Relaxed structures from a DFT study of Fe on Ga's site in Ga2O3 (C2/m)

They can include metastable forms and reference structures, such as a clean host or a free molecule. Learned potentials proposed many of the starting structures, and made any amorphous part.

A periodic cell (FeGa67O102, charge -1, net moment 4 μB), relaxed in DD-r2SCAN (26.5% exact exchange):
170
Lattice="-3.3153 -4.5262 -11.2031 -1.3831 -12.0698 5.6015 -10.7797 6.0349 -5.6015" pbc="T T T"
Ga -13.398 1.506 -15.155
O -12.95 -4.528 -13.398
O -12.954 -1.512 -13.395
O -12.948 1.506 -13.391
Ga -10.099 -3.023 -12.853
Ga -10.099 -0.006 -12.853
O -9.105 -4.526 -12.575
O -9.117 -1.516 -12.565
Ga -13.291 -6.039 -12.246
Ga -13.305 -3.02 -12.245
Ga -13.303 -0.003 -12.241
O -11.419 -6.038 -11.57
O -5.331 -4.524 -11.563
O -11.431 -3.017 -11.568
O -11.43 -0.008 -11.563
O -13.451 -7.546 -10.853
O -7.372 -6.031 -10.852
O -13.465 -4.525 -10.852
O -7.378 -3.024 -10.838
O -13.471 -1.51 -10.847
Ga -11.589 -10.567 -10.17
Ga -11.573 -7.545 -10.162
Ga -5.504 -6.033 -10.158
Ga -11.592 -4.522 -10.173
Ga -5.491 -3.012 -10.169
Ga -11.595 -1.507 -10.169
Ga -11.593 1.508 -10.165
O -9.704 -4.518 -9.869
O -9.678 -7.544 -9.827
O -3.603 -6.036 -9.845
O -9.701 -1.51 -9.841
O -9.708 1.498 -9.83
Ga -8.708 -0.004 -9.558
Ga -8.698 -9.067 -9.542
Ga -8.699 -6.02 -9.545
Ga -8.712 -3.02 -9.548
O -11.938 -12.077 -9.015
O -11.947 -9.063 -9.029
O -5.833 -7.543 -9.011
O -11.947 -6.026 -9.031
O -5.81 -4.513 -9.023
O -11.94 -3.013 -9.018
O -5.831 -1.509 -9.012
O -11.943 0 -9.015
O -11.928 3.022 -9.013
O -8.26 -12.101 -7.783
O -8.165 -9.189 -7.84
O -8.165 -5.901 -7.844
O -8.258 -2.988 -7.791
O -8.258 0.006 -7.793
Ga -5.402 -10.565 -7.252
Ga -11.496 -9.059 -7.262
Ga -11.495 -6.029 -7.264
Ga -5.398 -4.524 -7.253
Ga -11.479 -3.013 -7.256
Ga -11.482 0.003 -7.256
Ga -11.477 3.018 -7.251
Ga -5.391 -13.58 -7.25
Ga -5.411 -7.544 -7.236
Ga -5.387 -1.508 -7.249
O -4.403 -12.073 -6.972
O -10.506 -10.567 -6.972
O -4.412 -9.056 -6.975
O -10.566 -7.544 -6.996
O -4.41 -6.033 -6.974
O -10.503 -4.521 -6.977
O -4.401 -3.015 -6.968
O -10.498 -1.502 -6.97
O -10.495 1.508 -6.966
O -10.491 4.525 -6.966
Fe -8.602 -7.544 -6.659
Ga -8.6 -13.587 -6.626
Ga -8.591 -10.565 -6.638
Ga -8.589 -4.523 -6.643
Ga -2.514 -3.02 -6.635
Ga -8.597 -1.501 -6.637
Ga -8.597 1.51 -6.641
O -6.712 -13.593 -5.956
O -12.814 -9.065 -5.952
O -12.811 -6.023 -5.952
O -6.713 -1.491 -5.96
O -6.718 1.51 -5.958
O -6.695 -10.602 -5.943
O -6.657 -7.545 -5.894
O -6.694 -4.486 -5.947
O -8.76 -12.105 -5.237
O -8.744 -9.189 -5.198
O -8.743 -5.901 -5.201
O -2.687 -4.529 -5.242
O -8.757 -2.985 -5.246
O -2.673 -1.506 -5.241
O -8.762 0.006 -5.245
O -8.763 3.013 -5.243
Ga -6.877 -12.068 -4.562
Ga -6.9 -9.052 -4.566
Ga -12.953 -7.544 -4.567
Ga -6.901 -6.035 -4.568
Ga -6.88 -3.018 -4.568
Ga -6.883 -0.001 -4.567
Ga -6.89 3.015 -4.565
O -4.974 -15.085 -4.24
O -4.975 -12.08 -4.23
O -4.993 -9.059 -4.218
O -11.055 -7.546 -4.241
O -4.995 -6.028 -4.22
O -11.085 -4.521 -4.231
O -4.981 -3.003 -4.234
O -11.07 -1.514 -4.245
O -4.987 0.006 -4.233
O -11.072 1.507 -4.245
Ga -10.079 -9.069 -3.96
Ga -4.021 -7.542 -3.953
Ga -10.076 -6.025 -3.961
Ga -10.082 -3.022 -3.962
Ga -10.092 -0.003 -3.956
Ga -10.091 3.014 -3.953
Ga -3.986 -13.582 -3.949
Ga -4.006 -10.563 -3.948
Ga -4.014 -4.521 -3.949
Ga -3.996 -1.5 -3.948
O -7.199 -10.576 -3.396
O -7.253 -7.544 -3.398
O -7.201 -4.51 -3.4
O -7.223 -1.505 -3.414
O -7.232 1.506 -3.413
O -3.541 -13.58 -2.184
O -3.552 -10.561 -2.183
O -9.647 -9.056 -2.187
O -3.556 -7.542 -2.189
O -9.643 -6.034 -2.189
O -3.55 -4.52 -2.189
O -9.633 -3.019 -2.197
O -3.545 -1.506 -2.187
O -3.555 1.504 -2.183
Ga -6.773 -1.51 -1.652
Ga -6.765 -10.563 -1.639
Ga -6.778 -7.542 -1.648
Ga -6.764 -4.523 -1.643
O -5.79 -9.048 -1.35
O -5.788 -6.037 -1.361
O -11.869 -4.527 -1.365
O -5.784 -3.011 -1.354
O -5.782 -12.073 -1.35
Ga -3.892 -12.07 -1.031
Ga -3.897 -9.047 -1.035
Ga -9.978 -7.545 -1.046
Ga -3.895 -6.031 -1.036
Ga -9.972 -4.526 -1.042
Ga -3.891 -3.015 -1.031
Ga -3.894 -0.003 -1.03
O -2.026 -9.046 -0.359
O -8.109 -7.549 -0.36
O -2.024 -6.035 -0.362
O -8.1 -4.525 -0.362
O -2.019 -3.016 -0.355
O -4.065 -10.554 0.366
O -4.064 -7.541 0.366
O -10.144 -6.041 0.353
O -4.06 -4.526 0.351
Ga -2.191 -10.561 1.041
Ga -2.187 -7.548 1.035
Ga -2.193 -4.527 1.046
O -6.387 -6.043 1.341
O -6.38 -9.051 1.368
Ga -5.39 -10.554 1.658
Ga -5.393 -7.539 1.66
O -2.528 -12.074 2.191
O -2.534 -9.054 2.192
O -2.502 -6.047 2.181
Ga -2.074 -12.069 3.952

A periodic cell (FeGa67O102, charge +1, net moment 4 μB), relaxed in r2SCAN:
170
Lattice="-3.3555 -4.5596 -11.2827 -1.3864 -12.1589 5.6413 -10.8701 6.0794 -5.6413" pbc="T T T"
Ga -13.53 1.521 -15.256
O -13.064 -4.555 -13.48
O -13.058 -1.519 -13.485
O -13.057 1.521 -13.485
Ga -10.183 -3.042 -12.945
Ga -10.18 -0.009 -12.948
O -9.186 -1.524 -12.659
O -9.193 -4.56 -12.639
Ga -13.416 -6.073 -12.32
Ga -13.405 -3.037 -12.324
Ga -13.402 0 -12.328
O -11.519 -6.079 -11.625
O -5.396 -4.566 -11.635
O -11.512 -3.045 -11.632
O -11.51 0.002 -11.641
O -13.583 -7.597 -10.911
O -7.447 -6.089 -10.918
O -13.573 -4.561 -10.916
O -7.449 -3.046 -10.92
O -13.568 -1.519 -10.923
Ga -11.689 -10.644 -10.235
Ga -11.695 -7.605 -10.236
Ga -5.555 -6.081 -10.245
Ga -11.68 -4.565 -10.229
Ga -5.569 -3.047 -10.228
Ga -11.674 -1.525 -10.233
Ga -11.679 1.518 -10.236
O -9.78 -7.623 -9.893
O -3.651 -6.081 -9.901
O -9.76 -4.582 -9.863
O -9.761 -1.527 -9.902
O -9.754 1.532 -9.928
Ga -8.78 -9.146 -9.657
Ga -8.787 -6.113 -9.639
Ga -8.772 -3.049 -9.602
Ga -8.779 0.001 -9.621
O -12.036 -12.161 -9.078
O -12.023 -9.118 -9.064
O -5.931 -7.601 -9.092
O -12.017 -6.093 -9.062
O -5.938 -4.574 -9.067
O -12.022 -3.048 -9.073
O -5.927 -1.523 -9.074
O -12.017 -0.001 -9.08
O -12.023 3.04 -9.083
O -8.302 -12.188 -7.865
O -8.316 -9.153 -7.874
O -8.361 -6.184 -7.795
O -8.317 -3.064 -7.823
O -8.312 0 -7.848
Ga -5.45 -13.675 -7.304
Ga -5.444 -10.634 -7.312
Ga -11.562 -9.141 -7.3
Ga -5.431 -7.596 -7.338
Ga -11.567 -6.073 -7.294
Ga -5.445 -4.558 -7.299
Ga -11.565 -3.04 -7.299
Ga -5.448 -1.52 -7.301
Ga -11.561 -0.001 -7.304
Ga -11.566 3.041 -7.306
O -4.459 -12.153 -7.008
O -10.558 -10.648 -7.022
O -4.458 -9.112 -7.008
O -10.512 -7.606 -7.007
O -4.455 -6.082 -7.011
O -10.565 -4.567 -7.005
O -4.454 -3.04 -7.015
O -10.571 -1.523 -7.012
O -10.571 1.522 -7.022
O -10.577 4.564 -7.02
Ga -8.666 -13.699 -6.693
Ga -8.653 -10.686 -6.727
Fe -8.664 -7.624 -6.693
Ga -2.54 -3.038 -6.691
Ga -8.665 -1.513 -6.684
Ga -8.665 1.523 -6.692
Ga -8.684 -4.533 -6.608
O -6.84 -7.596 -6.063
O -6.785 -13.679 -5.996
O -6.796 -10.617 -6.008
O -12.89 -9.11 -6.005
O -12.898 -6.09 -6.004
O -6.789 -4.572 -5.998
O -6.781 -1.521 -5.993
O -6.782 1.522 -6.004
O -8.833 -12.146 -5.294
O -8.842 -9.03 -5.331
O -2.698 -4.558 -5.286
O -8.836 -3.026 -5.258
O -2.704 -1.522 -5.286
O -8.834 0.004 -5.282
O -8.833 3.044 -5.288
O -8.833 -6.025 -5.236
Ga -6.955 -12.169 -4.593
Ga -6.934 -9.129 -4.588
Ga -13.08 -7.593 -4.591
Ga -6.961 -6.044 -4.56
Ga -6.942 -3.018 -4.576
Ga -6.947 0.006 -4.591
Ga -6.944 3.038 -4.597
O -5.049 -15.203 -4.258
O -5.051 -12.154 -4.266
O -5.039 -9.115 -4.286
O -11.162 -7.577 -4.287
O -5.046 -6.084 -4.287
O -11.173 -4.542 -4.26
O -5.035 -3.041 -4.269
O -11.167 -1.509 -4.26
O -5.036 -0.005 -4.269
O -11.164 1.526 -4.262
Ga -4.06 -13.678 -3.977
Ga -4.047 -10.64 -3.982
Ga -10.186 -9.093 -3.977
Ga -4.04 -7.597 -3.987
Ga -10.185 -6.056 -3.953
Ga -4.045 -4.564 -3.992
Ga -10.18 -3.025 -3.958
Ga -4.041 -1.522 -3.98
Ga -10.168 0.007 -3.975
Ga -10.164 3.042 -3.979
O -7.287 -7.599 -3.457
O -7.326 -10.631 -3.448
O -7.291 -4.534 -3.416
O -7.299 -1.508 -3.425
O -7.298 1.523 -3.434
O -3.581 -13.678 -2.207
O -3.573 -10.641 -2.212
O -9.696 -9.11 -2.215
O -3.571 -7.603 -2.217
O -9.701 -6.072 -2.19
O -3.574 -4.566 -2.221
O -9.705 -3.034 -2.188
O -3.573 -1.523 -2.206
O -3.571 1.507 -2.208
Ga -6.838 -10.637 -1.669
Ga -6.831 -7.599 -1.669
Ga -6.831 -1.517 -1.654
Ga -6.827 -4.553 -1.644
O -5.843 -12.155 -1.387
O -5.837 -9.12 -1.396
O -5.837 -6.08 -1.386
O -11.971 -4.555 -1.37
O -5.834 -3.034 -1.36
Ga -3.93 -12.159 -1.052
Ga -3.924 -9.121 -1.055
Ga -3.921 -6.085 -1.063
Ga -3.92 -3.048 -1.062
Ga -10.056 -7.596 -1.04
Ga -10.063 -4.554 -1.033
Ga -3.927 -0.006 -1.048
O -2.035 -9.123 -0.361
O -8.165 -7.598 -0.363
O -2.033 -6.081 -0.365
O -2.036 -3.043 -0.366
O -8.167 -4.557 -0.344
O -4.089 -7.604 0.343
O -4.088 -4.567 0.338
O -4.089 -10.646 0.351
O -10.221 -6.074 0.369
Ga -2.204 -7.597 1.044
Ga -2.198 -4.563 1.031
Ga -2.209 -10.631 1.052
O -6.42 -9.133 1.363
O -6.422 -6.099 1.368
Ga -5.424 -7.619 1.645
Ga -5.425 -10.649 1.659
O -2.556 -12.154 2.205
O -2.563 -9.112 2.205
O -2.563 -6.073 2.2
Ga -2.092 -12.155 3.981

A periodic cell (FeGa67O102, net moment 5 μB), relaxed in r2SCAN:
170
Lattice="-3.3555 -4.5596 -11.2827 -1.3864 -12.1589 5.6413 -10.8701 6.0794 -5.6413" pbc="T T T"
Ga -13.525 1.52 -15.259
O -13.055 -4.561 -13.488
O -13.057 -1.52 -13.487
O -13.054 1.522 -13.487
Ga -10.185 -3.041 -12.945
Ga -10.185 -0.002 -12.946
O -9.191 -4.561 -12.659
O -9.193 -1.522 -12.656
Ga -13.41 -6.08 -12.331
Ga -13.409 -3.041 -12.33
Ga -13.407 0.001 -12.329
O -11.52 -6.081 -11.642
O -5.392 -4.56 -11.64
O -11.522 -3.04 -11.642
O -11.521 -0.001 -11.64
O -13.576 -7.6 -10.926
O -7.446 -6.079 -10.929
O -13.577 -4.56 -10.926
O -7.449 -3.042 -10.923
O -13.577 -1.52 -10.925
Ga -11.691 -10.643 -10.239
Ga -11.688 -7.6 -10.239
Ga -5.557 -6.08 -10.233
Ga -11.691 -4.557 -10.239
Ga -5.557 -3.04 -10.236
Ga -11.689 -1.519 -10.235
Ga -11.689 1.52 -10.233
O -9.776 -7.6 -9.9
O -3.647 -6.08 -9.906
O -9.782 -4.554 -9.914
O -9.779 -1.519 -9.906
O -9.781 1.519 -9.906
Ga -8.788 -9.128 -9.637
Ga -8.788 -6.072 -9.638
Ga -8.785 -3.038 -9.617
Ga -8.786 0 -9.618
O -12.042 -12.161 -9.077
O -12.044 -9.122 -9.084
O -5.911 -7.599 -9.072
O -12.045 -6.077 -9.084
O -5.909 -4.559 -9.078
O -12.042 -3.039 -9.078
O -5.911 -1.521 -9.077
O -12.042 0 -9.077
O -12.039 3.041 -9.075
O -8.31 -9.146 -7.865
O -8.311 -6.053 -7.865
O -8.32 -12.164 -7.843
O -8.32 -3.035 -7.844
O -8.316 0.002 -7.846
Ga -5.444 -13.679 -7.303
Ga -5.443 -10.641 -7.304
Ga -11.591 -9.126 -7.309
Ga -5.432 -7.599 -7.298
Ga -11.591 -6.073 -7.309
Ga -5.443 -4.558 -7.305
Ga -11.573 -3.038 -7.305
Ga -5.444 -1.519 -7.304
Ga -11.573 0.001 -7.304
Ga -11.571 3.04 -7.302
O -4.45 -12.16 -7.018
O -10.582 -10.637 -7.02
O -4.446 -9.123 -7.018
O -10.607 -7.599 -7.03
O -4.445 -6.075 -7.018
O -10.583 -4.562 -7.021
O -4.45 -3.038 -7.017
O -10.58 -1.519 -7.016
O -10.58 1.52 -7.015
O -10.579 4.56 -7.017
Ga -8.669 -13.683 -6.685
Ga -8.672 -10.65 -6.677
Fe -8.673 -7.6 -6.727
Ga -8.673 -4.549 -6.678
Ga -2.543 -3.039 -6.685
Ga -8.67 -1.516 -6.687
Ga -8.669 1.521 -6.687
O -6.779 -13.681 -5.998
O -6.777 -10.644 -6.001
O -12.912 -9.122 -5.995
O -6.752 -7.599 -5.982
O -12.913 -6.076 -5.995
O -6.778 -4.556 -6.002
O -6.779 -1.518 -5.999
O -6.779 1.52 -5.999
O -8.836 -12.165 -5.28
O -8.829 -9.15 -5.271
O -8.83 -6.049 -5.272
O -2.707 -4.559 -5.282
O -8.836 -3.034 -5.282
O -2.706 -1.519 -5.282
O -8.835 0.001 -5.283
O -8.835 3.039 -5.283
Ga -6.943 -12.16 -4.592
Ga -6.945 -9.119 -4.593
Ga -13.072 -7.599 -4.592
Ga -6.946 -6.08 -4.594
Ga -6.944 -3.039 -4.595
Ga -6.945 0 -4.595
Ga -6.946 3.039 -4.594
O -5.033 -15.199 -4.264
O -5.032 -12.161 -4.265
O -5.033 -9.122 -4.261
O -11.158 -7.599 -4.272
O -5.034 -6.078 -4.262
O -11.167 -4.557 -4.265
O -5.033 -3.038 -4.266
O -11.164 -1.519 -4.266
O -5.035 0 -4.265
O -11.163 1.52 -4.265
Ga -4.039 -13.68 -3.976
Ga -4.041 -10.641 -3.976
Ga -10.169 -9.122 -3.978
Ga -4.043 -7.6 -3.979
Ga -10.169 -6.076 -3.978
Ga -4.042 -4.559 -3.978
Ga -10.172 -3.039 -3.978
Ga -4.041 -1.519 -3.978
Ga -10.171 0 -3.978
Ga -10.169 3.04 -3.978
O -7.29 -10.643 -3.434
O -7.302 -7.599 -3.433
O -7.29 -4.556 -3.436
O -7.297 -1.519 -3.437
O -7.298 1.519 -3.436
O -3.57 -13.679 -2.203
O -3.572 -10.641 -2.203
O -9.705 -9.119 -2.204
O -3.574 -7.6 -2.205
O -9.705 -6.079 -2.204
O -3.571 -4.559 -2.206
O -9.702 -3.04 -2.206
O -3.571 -1.52 -2.206
O -3.573 1.518 -2.204
Ga -6.828 -10.639 -1.661
Ga -6.83 -7.599 -1.662
Ga -6.828 -4.558 -1.664
Ga -6.829 -1.52 -1.665
O -5.837 -12.16 -1.373
O -5.837 -9.118 -1.373
O -5.835 -6.079 -1.374
O -11.965 -4.559 -1.375
O -5.835 -3.038 -1.371
Ga -3.923 -3.04 -1.05
Ga -3.929 -12.159 -1.043
Ga -3.926 -9.119 -1.046
Ga -10.055 -7.599 -1.048
Ga -3.924 -6.08 -1.049
Ga -10.055 -4.56 -1.048
Ga -3.924 -0.001 -1.048
O -2.038 -9.118 -0.358
O -8.167 -7.6 -0.359
O -2.038 -6.079 -0.358
O -8.164 -4.559 -0.36
O -2.036 -3.039 -0.355
O -4.095 -10.637 0.36
O -4.093 -7.598 0.36
O -10.222 -6.081 0.357
O -4.091 -4.559 0.354
Ga -2.206 -10.637 1.05
Ga -2.204 -7.599 1.047
Ga -2.203 -4.559 1.05
O -6.423 -9.12 1.377
O -6.426 -6.086 1.37
Ga -5.43 -10.639 1.665
Ga -5.428 -7.602 1.666
O -2.555 -12.159 2.207
O -2.558 -9.117 2.207
O -2.555 -6.079 2.205
Ga -2.087 -12.159 3.98

A periodic cell (FeGa67O102, charge -1, net moment 4 μB), relaxed in r2SCAN:
170
Lattice="-3.3555 -4.5596 -11.2827 -1.3864 -12.1589 5.6413 -10.8701 6.0794 -5.6413" pbc="T T T"
Ga -13.521 1.517 -15.26
O -13.058 -4.562 -13.492
O -13.061 -1.523 -13.489
O -13.055 1.517 -13.486
Ga -10.193 -3.044 -12.947
Ga -10.195 -0.005 -12.947
O -9.192 -4.559 -12.665
O -9.203 -1.526 -12.657
Ga -13.409 -6.084 -12.334
Ga -13.422 -3.042 -12.332
Ga -13.42 -0.003 -12.329
O -11.521 -6.082 -11.649
O -5.387 -4.558 -11.642
O -11.532 -3.04 -11.647
O -11.532 -0.007 -11.642
O -13.569 -7.602 -10.931
O -7.445 -6.076 -10.928
O -13.582 -4.559 -10.93
O -7.45 -3.046 -10.918
O -13.589 -1.521 -10.926
Ga -11.69 -10.644 -10.241
Ga -11.675 -7.601 -10.234
Ga -5.559 -6.078 -10.229
Ga -11.693 -4.556 -10.243
Ga -5.547 -3.035 -10.239
Ga -11.697 -1.519 -10.239
Ga -11.695 1.519 -10.236
O -9.765 -7.599 -9.897
O -3.643 -6.08 -9.912
O -9.789 -4.553 -9.933
O -9.788 -1.521 -9.909
O -9.794 1.511 -9.899
Ga -8.777 -9.133 -9.605
Ga -8.778 -6.066 -9.607
Ga -8.792 -3.041 -9.615
Ga -8.788 -0.003 -9.624
O -12.05 -12.166 -9.08
O -12.056 -9.128 -9.091
O -5.901 -7.598 -9.076
O -12.056 -6.073 -9.093
O -5.88 -4.549 -9.085
O -12.053 -3.036 -9.082
O -5.898 -1.52 -9.076
O -12.055 0 -9.079
O -12.042 3.044 -9.077
O -8.246 -9.238 -7.883
O -8.245 -5.963 -7.886
O -8.323 -12.188 -7.84
O -8.322 -3.011 -7.846
O -8.322 0.006 -7.849
Ga -5.442 -13.68 -7.303
Ga -5.45 -10.643 -7.304
Ga -11.59 -9.123 -7.314
Ga -5.461 -7.6 -7.29
Ga -11.588 -6.076 -7.315
Ga -5.447 -4.557 -7.305
Ga -11.578 -3.036 -7.309
Ga -5.438 -1.519 -7.303
Ga -11.58 0.003 -7.309
Ga -11.574 3.04 -7.305
O -4.446 -12.163 -7.023
O -10.596 -10.645 -7.023
O -4.454 -9.122 -7.026
O -10.636 -7.6 -7.043
O -4.452 -6.078 -7.025
O -10.594 -4.555 -7.027
O -4.443 -3.037 -7.019
O -10.588 -1.515 -7.021
O -10.585 1.519 -7.017
O -10.58 4.559 -7.017
Ga -8.675 -13.687 -6.676
Ga -8.668 -10.646 -6.684
Fe -8.673 -7.6 -6.716
Ga -8.666 -4.553 -6.689
Ga -2.541 -3.041 -6.683
Ga -8.672 -1.511 -6.686
Ga -8.672 1.522 -6.691
O -6.772 -13.692 -5.996
O -6.755 -10.676 -5.984
O -12.917 -9.129 -5.993
O -12.914 -6.07 -5.993
O -6.754 -4.524 -5.988
O -6.773 -1.504 -6
O -6.777 1.52 -5.999
O -6.729 -7.6 -5.945
O -8.835 -12.192 -5.278
O -2.714 -4.561 -5.282
O -8.832 -3.009 -5.285
O -2.701 -1.517 -5.28
O -8.837 0.006 -5.285
O -8.837 3.036 -5.284
O -8.82 -9.242 -5.247
O -8.819 -5.958 -5.249
Ga -6.936 -12.158 -4.594
Ga -6.96 -9.12 -4.6
Ga -13.06 -7.6 -4.597
Ga -6.961 -6.079 -4.601
Ga -6.938 -3.039 -4.598
Ga -6.942 0 -4.598
Ga -6.949 3.037 -4.597
O -5.019 -15.197 -4.267
O -5.02 -12.169 -4.259
O -11.148 -7.601 -4.269
O -5.04 -6.073 -4.251
O -11.174 -4.555 -4.259
O -5.026 -3.027 -4.261
O -11.162 -1.524 -4.272
O -5.031 0.004 -4.261
O -11.163 1.518 -4.271
O -5.038 -9.125 -4.249
Ga -4.023 -13.682 -3.975
Ga -4.043 -10.64 -3.975
Ga -10.16 -9.133 -3.989
Ga -4.056 -7.598 -3.978
Ga -10.157 -6.071 -3.99
Ga -4.049 -4.556 -3.974
Ga -10.166 -3.044 -3.986
Ga -4.032 -1.512 -3.973
Ga -10.174 -0.003 -3.981
Ga -10.172 3.037 -3.979
O -7.272 -10.652 -3.422
O -7.322 -7.6 -3.427
O -7.273 -4.545 -3.426
O -7.293 -1.516 -3.438
O -7.301 1.517 -3.438
O -3.562 -13.68 -2.199
O -3.573 -10.638 -2.199
O -9.714 -9.122 -2.205
O -3.577 -7.597 -2.204
O -9.71 -6.079 -2.206
O -3.572 -4.555 -2.203
O -9.7 -3.042 -2.211
O -3.567 -1.518 -2.201
O -3.575 1.514 -2.198
Ga -6.82 -10.64 -1.655
Ga -6.833 -7.598 -1.665
Ga -6.82 -4.557 -1.658
Ga -6.827 -1.52 -1.665
O -5.828 -12.161 -1.363
O -5.837 -9.115 -1.364
O -5.835 -6.082 -1.374
O -11.962 -4.56 -1.376
O -5.831 -3.034 -1.367
Ga -10.056 -7.6 -1.055
Ga -10.05 -4.56 -1.051
Ga -3.923 -12.159 -1.04
Ga -3.929 -9.115 -1.043
Ga -3.927 -6.076 -1.044
Ga -3.923 -3.038 -1.039
Ga -3.926 -0.003 -1.038
O -2.042 -9.113 -0.358
O -8.17 -7.604 -0.361
O -2.04 -6.079 -0.361
O -8.162 -4.559 -0.362
O -2.035 -3.039 -0.355
O -4.096 -10.633 0.365
O -4.096 -7.597 0.365
O -10.222 -6.084 0.354
O -4.092 -4.559 0.354
Ga -2.205 -10.639 1.049
Ga -2.203 -7.603 1.045
Ga -2.208 -4.56 1.053
O -6.427 -9.119 1.378
O -6.432 -6.087 1.355
Ga -5.429 -10.633 1.671
Ga -5.433 -7.596 1.673
O -2.555 -12.162 2.206
O -2.559 -9.12 2.207
O -2.532 -6.089 2.199
Ga -2.086 -12.159 3.978
